Relaxed crystal structures

Mg3(PO4)2 (P-1), relaxed in r2SCAN:
{"group": "P-1", "cell": {"a": 8.51, "b": 8.986, "c": 9.317, "alpha": 115.93, "beta": 91.43, "gamma": 114.43}, "sites": [["Mg", "2i", 0.0153, 0.392, 0.3219], ["Mg", "2i", 0.094, 0.0217, 0.7617], ["Mg", "2i", 0.0983, 0.6925, 0.1739], ["Mg", "2i", 0.4022, 0.3181, 0.3395], ["Mg", "2i", 0.4226, 0.2004, 0.6273], ["Mg", "2i", 0.4826, 0.2068, 0.9439], ["P", "2i", 0.1709, 0.3219, 0.5937], ["P", "2i", 0.23, 0.9338, 0.05], ["P", "2i", 0.2638, 0.4272, 0.0984], ["P", "2i", 0.3225, 0.8104, 0.5525], ["O", "2i", 0.0652, 0.2333, 0.4169], ["O", "2i", 0.0903, 0.4288, 0.7179], ["O", "2i", 0.0995, 0.443, 0.0523], ["O", "2i", 0.1207, 0.947, 0.1815], ["O", "2i", 0.1223, 0.8709, 0.8815], ["O", "2i", 0.1722, 0.6388, 0.5471], ["O", "2i", 0.1744, 0.169, 0.6271], ["O", "2i", 0.2542, 0.4049, 0.2534], ["O", "2i", 0.2705, 0.2612, 0.9568], ["O", "2i", 0.2877, 0.7908, 0.0435], ["O", "2i", 0.2958, 0.8192, 0.3933], ["O", "2i", 0.3428, 0.9979, 0.6989], ["O", "2i", 0.3685, 0.4408, 0.5966], ["O", "2i", 0.3952, 0.1274, 0.1108], ["O", "2i", 0.4346, 0.6093, 0.1428], ["O", "2i", 0.4992, 0.8019, 0.5702]]}

Na2Mg5(PO4)4 (P-1), relaxed in r2SCAN:
{"group": "P-1", "cell": {"a": 5.16, "b": 7.915, "c": 8.103, "alpha": 110.57, "beta": 90.43, "gamma": 101.9}, "sites": [["Na", "2i", 0.4355, 0.9646, 0.704], ["Mg", "1a", 0, 0, 0], ["Mg", "2i", 0.0931, 0.2547, 0.7802], ["Mg", "2i", 0.3631, 0.5924, 0.3277], ["P", "2i", 0.1321, 0.2116, 0.4302], ["P", "2i", 0.3817, 0.6982, 0.9708], ["O", "2i", 0.0679, 0.0289, 0.2667], ["O", "2i", 0.1138, 0.754, 0.4684], ["O", "2i", 0.2426, 0.6736, 0.134], ["O", "2i", 0.2587, 0.8303, 0.9145], ["O", "2i", 0.2661, 0.3693, 0.3768], ["O", "2i", 0.3181, 0.2171, 0.9683], ["O", "2i", 0.328, 0.1844, 0.5627], ["O", "2i", 0.3429, 0.5068, 0.8242]]}

LiMg3(PO4)(P2O7) (Pnma), relaxed in r2SCAN:
{"group": "Pnma", "cell": {"a": 9.057, "b": 10.596, "c": 8.279}, "sites": [["Li", "4c", 0.1882, 0.25, 0.0233], ["Mg", "4a", 0, 0, 0], ["Mg", "8d", 0.0445, 0.0904, 0.3591], ["P", "4c", 0.3507, 0.25, 0.289], ["P", "8d", 0.2124, 0.1087, 0.7136], ["O", "4c", 0.1819, 0.25, 0.3083], ["O", "4c", 0.2607, 0.25, 0.6618], ["O", "4c", 0.391, 0.25, 0.1064], ["O", "8d", 0.076, 0.6319, 0.8563], ["O", "8d", 0.0997, 0.063, 0.5889], ["O", "8d", 0.1508, 0.1156, 0.8827], ["O", "8d", 0.1482, 0.5291, 0.2007]]}

LiMg4Sc(PO4)4 (P-1), relaxed in r2SCAN:
{"group": "P-1", "cell": {"a": 7.683, "b": 8.335, "c": 5.103, "alpha": 89.67, "beta": 94.56, "gamma": 90.92}, "sites": [["Li", "1b", 0, 0, 0.5], ["Sc", "1e", 0.5, 0.5, 0], ["Mg", "2i", 0.6138, 0.1351, 0.0966], ["Mg", "2i", 0.1018, 0.3495, 0.5847], ["P", "2i", 0.2016, 0.1966, 0.028], ["P", "2i", 0.7001, 0.3068, 0.5382], ["O", "2i", 0.0619, 0.1491, 0.8133], ["O", "2i", 0.5547, 0.3618, 0.3293], ["O", "2i", 0.1349, 0.2092, 0.297], ["O", "2i", 0.6289, 0.3041, 0.8142], ["O", "2i", 0.2688, 0.365, 0.9274], ["O", "2i", 0.7502, 0.1418, 0.4454], ["O", "2i", 0.3588, 0.0815, 0.0393], ["O", "2i", 0.8542, 0.4268, 0.5461]]}

MgAlO(PO4) (Pnnm), relaxed in r2SCAN:
{"group": "Pnnm", "cell": {"a": 8.043, "b": 8.079, "c": 5.641}, "sites": [["Al", "4e", 0, 0, 0.2281], ["Mg", "4g", 0.3677, 0.1449, 0.5], ["P", "4g", 0.24, 0.2641, 0], ["O", "4g", 0.4138, 0.3756, 0.5], ["O", "4g", 0.4126, 0.3679, 0], ["O", "4g", 0.1112, 0.4, 0], ["O", "8h", 0.2222, 0.1531, 0.2196]]}
